Relaxed structures from a DFT study of RuO3 adsorbed on Al-terminated RuAl(100)

They can include metastable forms and reference structures, such as a clean host or a free molecule. Learned potentials proposed many of the starting structures, and made any amorphous part.

A slab (Al48O3Ru37), relaxed in rev-vdW-DF2 with the first 48 atoms held:
88
Lattice="10.7907 0 0 -4.1503 9.9606 0 0 0 25" pbc="T T F"
Al 0 0 6
Al 4.15 0.83 6
Al 8.3 1.66 6
Al 1.66 2.49 6
Al 5.81 3.32 6
Al -0.83 4.15 6
Al 3.32 4.98 6
Al 7.471 5.81 6
Al 0.83 6.64 6
Al 4.98 7.471 6
Al -1.66 8.3 6
Al 2.49 9.131 6
Ru 2.075 0.415 7.496
Ru 6.225 1.245 7.496
Ru -0.415 2.075 7.496
Ru 3.735 2.905 7.496
Ru 7.886 3.735 7.496
Ru 1.245 4.565 7.496
Ru 5.395 5.395 7.496
Ru -1.245 6.225 7.496
Ru 2.905 7.056 7.496
Ru 7.055 7.886 7.496
Ru 0.415 8.716 7.496
Ru 4.565 9.546 7.496
Al 0 0 8.993
Al 4.15 0.83 8.993
Al 8.3 1.66 8.993
Al 1.66 2.49 8.993
Al 5.81 3.32 8.993
Al -0.83 4.15 8.993
Al 3.32 4.98 8.993
Al 7.471 5.81 8.993
Al 0.83 6.64 8.993
Al 4.98 7.471 8.993
Al -1.66 8.3 8.993
Al 2.49 9.131 8.993
Ru 2.075 0.415 10.489
Ru 6.225 1.245 10.489
Ru -0.415 2.075 10.489
Ru 3.735 2.905 10.489
Ru 7.886 3.735 10.489
Ru 1.245 4.565 10.489
Ru 5.395 5.395 10.489
Ru -1.245 6.225 10.489
Ru 2.905 7.056 10.489
Ru 7.055 7.886 10.489
Ru 0.415 8.716 10.489
Ru 4.565 9.546 10.489
Al 0.032 0.015 11.974
Al 4.154 0.846 11.979
Al 8.297 1.673 11.979
Al 1.65 2.479 11.984
Al 5.805 3.329 11.978
Al -0.836 4.138 11.975
Al 3.307 4.987 11.979
Al 7.482 5.797 11.965
Al 0.843 6.615 11.961
Al 4.973 7.454 11.952
Al -1.672 8.302 11.963
Al 2.489 9.147 11.977
Ru 0.439 8.711 13.414
Ru 4.555 9.533 13.414
Ru 6.217 1.292 13.513
Ru 3.746 2.884 13.535
Ru 7.874 3.7 13.535
Ru 1.234 4.552 13.524
Ru 5.389 5.407 13.487
Ru -1.239 6.22 13.526
Ru 7.054 7.883 13.514
Ru 2.133 0.416 13.578
Ru -0.448 2.05 13.587
Ru 2.892 7.125 13.603
Al 1.668 2.49 14.808
Al -0.853 4.137 14.805
Al 3.308 4.993 14.765
Al 7.468 5.798 14.768
Al 0.819 6.64 14.787
Al 4.997 7.472 14.783
Al -1.638 8.286 14.768
Al -4.136 9.936 14.772
Al 4.22 0.714 14.978
Al 8.292 1.533 14.973
Al 5.763 3.512 14.971
Al 2.488 9.146 15.112
O 7.745 0.225 16.215
O 1.081 9.687 16.229
Ru 6.172 1.547 16.366
O 5.813 3.321 16.772

A slab (Al48O3Ru37), relaxed in rev-vdW-DF2 with the first 48 atoms held:
88
Lattice="10.7907 0 0 -4.1503 9.9606 0 0 0 25" pbc="T T F"
Al 0 0 6
Al 4.15 0.83 6
Al 8.3 1.66 6
Al 1.66 2.49 6
Al 5.81 3.32 6
Al -0.83 4.15 6
Al 3.32 4.98 6
Al 7.471 5.81 6
Al 0.83 6.64 6
Al 4.98 7.471 6
Al -1.66 8.3 6
Al 2.49 9.131 6
Ru 2.075 0.415 7.496
Ru 6.225 1.245 7.496
Ru -0.415 2.075 7.496
Ru 3.735 2.905 7.496
Ru 7.886 3.735 7.496
Ru 1.245 4.565 7.496
Ru 5.395 5.395 7.496
Ru -1.245 6.225 7.496
Ru 2.905 7.056 7.496
Ru 7.055 7.886 7.496
Ru 0.415 8.716 7.496
Ru 4.565 9.546 7.496
Al 0 0 8.993
Al 4.15 0.83 8.993
Al 8.3 1.66 8.993
Al 1.66 2.49 8.993
Al 5.81 3.32 8.993
Al -0.83 4.15 8.993
Al 3.32 4.98 8.993
Al 7.471 5.81 8.993
Al 0.83 6.64 8.993
Al 4.98 7.471 8.993
Al -1.66 8.3 8.993
Al 2.49 9.131 8.993
Ru 2.075 0.415 10.489
Ru 6.225 1.245 10.489
Ru -0.415 2.075 10.489
Ru 3.735 2.905 10.489
Ru 7.886 3.735 10.489
Ru 1.245 4.565 10.489
Ru 5.395 5.395 10.489
Ru -1.245 6.225 10.489
Ru 2.905 7.056 10.489
Ru 7.055 7.886 10.489
Ru 0.415 8.716 10.489
Ru 4.565 9.546 10.489
Al 8.332 1.675 11.95
Al 2.488 9.096 11.95
Al 0.019 -0.001 11.968
Al 4.133 0.851 11.987
Al 1.664 2.489 11.988
Al 5.784 3.328 11.987
Al -0.845 4.157 11.977
Al 3.323 4.977 11.988
Al 7.467 5.8 11.977
Al 0.819 6.651 11.977
Al 4.988 7.453 11.968
Al -1.652 8.308 11.977
Ru 6.258 1.224 13.398
Ru -0.412 2.075 13.507
Ru 1.243 4.566 13.52
Ru -1.26 6.235 13.538
Ru 2.907 7.053 13.507
Ru 7.063 7.881 13.513
Ru 4.577 9.538 13.503
Ru 2.117 0.44 13.553
Ru 3.671 2.948 13.585
Ru 7.855 3.719 13.567
Ru 5.388 5.346 13.553
Ru 0.418 8.75 13.568
Al 8.309 1.637 14.773
Al -0.829 4.15 14.78
Al 7.443 5.805 14.808
Al 0.831 6.64 14.781
Al 4.989 7.451 14.77
Al -1.666 8.328 14.808
Al 2.515 9.132 14.773
Al -4.129 9.96 14.77
Al 4.288 0.902 14.906
Al 5.797 3.166 14.906
Al 1.546 2.461 14.973
Al 3.303 5.097 14.972
O 5.057 2.025 16.316
Ru 3.447 3.097 16.596
O 1.773 2.353 16.767
O 3.488 4.928 16.767
